Relaxed structures: R-3 ZnPdF6(01-12) on R-3 MgPdF6(01-12)

1 cell of ZnPdF6(01-12) on 1 of MgPdF6(01-12), with [2-1-10] along [2-1-10]; the film is strained by −0.1% and −0.7% in the plane and +0.3% along its normal. The learned potential PET-MAD placed the film on the substrate, for up to three pairs of terminations. DFT then relaxed up to 6 Å on each side of the interface, with the rest of the substrate held and the rest of the film rigid, and the same atoms of each slab alone.

The interface (72 F, 6 Mg, 12 Pd and 6 Zn atoms), relaxed in r2SCAN+rVV10:
96
Lattice="4.859 0 0 0 5.3086 0 0 0 57.6" pbc="T T F"
F 4.172 2.333 7.245
F 0.878 0.51 8.428
F 1.552 3.158 8.431
Pd 0.008 2.142 8.961
Mg 2.35 4.762 9.179
F 3.323 1.123 9.47
F 4.024 3.791 9.478
F 0.721 1.931 10.78
F 1.63 4.591 10.948
F 3.959 0.047 12.083
F 3.241 2.742 12.107
Mg 0.004 1.725 12.625
Pd 2.421 4.377 12.679
F 1.609 0.714 13.203
F 0.874 3.404 13.218
F 3.165 4.155 14.424
F 4.123 1.514 14.488
F 1.556 2.265 15.694
F 0.82 4.954 15.708
Pd 0 1.292 16.242
Mg 2.429 3.946 16.242
F 3.303 0.319 16.79
F 4.039 2.938 16.776
F 0.736 1.07 17.996
F 1.694 3.737 18.06
F 3.25 1.869 19.281
F 3.986 4.488 19.267
Mg 0 0.861 19.815
Pd 2.429 3.515 19.815
F 1.609 5.162 20.348
F 0.874 2.543 20.363
F 4.123 0.653 21.633
F 3.165 3.293 21.569
F 1.556 1.403 22.839
F 0.82 4.093 22.853
Pd 0.004 0.43 23.386
Mg 2.433 3.085 23.397
F 4.049 2.073 23.925
F 3.311 4.772 23.94
F 0.738 0.209 25.138
F 1.701 2.875 25.227
F 3.257 1.009 26.441
F 3.995 3.623 26.424
Mg 0.013 -0.001 26.979
Pd 2.443 2.654 26.977
F 0.893 1.683 27.533
F 1.628 4.297 27.514
F 3.194 2.436 28.725
F 4.138 5.102 28.815
F 1.59 0.5 29.999
F 0.813 3.206 30.011
Zn 2.45 2.207 30.575
Pd 0.023 4.861 30.564
F 4.091 1.207 31.121
F 3.316 3.914 31.136
F 0.776 4.622 32.31
F 1.696 1.984 32.419
F 3.251 0.092 33.602
F 4.021 2.694 33.587
Pd 2.459 1.744 34.163
Zn 0.029 4.397 34.161
F 0.898 0.789 34.735
F 1.667 3.399 34.721
F 3.228 1.504 35.904
F 4.124 4.177 36.003
F 0.822 2.287 37.183
F 1.597 4.891 37.171
Zn 2.458 1.286 37.75
Pd 0.031 3.942 37.751
F 4.096 0.287 38.316
F 3.327 2.986 38.329
F 0.798 3.702 39.498
F 1.695 1.066 39.597
F 4.027 1.78 40.765
F 3.252 4.484 40.777
Pd 2.461 0.83 41.345
Zn 0.028 3.483 41.345
F 1.667 2.485 41.91
F 0.898 5.183 41.923
F 3.228 0.59 43.093
F 4.124 3.263 43.191
F 0.822 1.373 44.371
F 1.597 3.977 44.359
Pd 0.034 3.028 44.928
Zn 2.446 0.369 44.974
F 3.344 2.066 45.537
F 4.095 4.675 45.517
F 0.857 2.784 46.647
F 1.708 0.141 46.827
F 4.004 0.913 48.101
F 3.288 3.559 48.092
Zn 0.108 2.586 48.441
Pd 2.453 5.213 48.638
F 1.594 1.539 49.201
F 0.906 4.202 49.195
F 3.168 5.003 50.34

The strained slab of R-3 ZnPdF6(01-12) alone (36 F, 6 Pd and 6 Zn atoms), relaxed in r2SCAN+rVV10:
48
Lattice="4.859 0 0 0 5.3086 0 0 0 35.84" pbc="T T F"
F 4.181 5.089 7.133
F 1.59 0.563 8.291
F 0.894 3.233 8.269
Pd 0.038 4.867 8.836
Zn 2.382 2.19 9.033
F 4.061 1.21 9.374
F 3.341 3.862 9.363
F 0.773 4.619 10.644
F 1.636 1.979 10.827
F 4.003 2.701 11.937
F 3.251 0.098 11.962
Pd 2.456 1.743 12.544
Zn 0.042 4.399 12.49
F 0.9 0.788 13.107
F 1.669 3.398 13.094
F 3.23 1.504 14.276
F 4.126 4.176 14.375
F 1.599 4.89 15.543
F 0.824 2.286 15.555
Zn 2.46 1.285 16.122
Pd 0.033 3.941 16.123
F 4.098 0.287 16.688
F 3.329 2.985 16.701
F 0.8 3.701 17.87
F 1.697 1.065 17.969
F 4.029 1.779 19.137
F 3.254 4.483 19.149
Pd 2.463 0.829 19.718
Zn 0.03 3.483 19.717
F 1.669 2.484 20.282
F 0.9 5.182 20.295
F 3.23 0.589 21.465
F 4.126 3.262 21.563
F 0.824 1.372 22.744
F 1.599 3.976 22.731
Zn 2.449 0.368 23.346
Pd 0.036 3.027 23.3
F 3.346 2.065 23.909
F 4.097 4.674 23.89
F 0.859 2.783 25.019
F 1.71 0.14 25.199
F 4.006 0.912 26.473
F 3.29 3.558 26.464
Zn 0.11 2.585 26.813
Pd 2.455 5.212 27.01
F 1.596 1.538 27.573
F 0.908 4.201 27.567
F 3.17 5.003 28.712
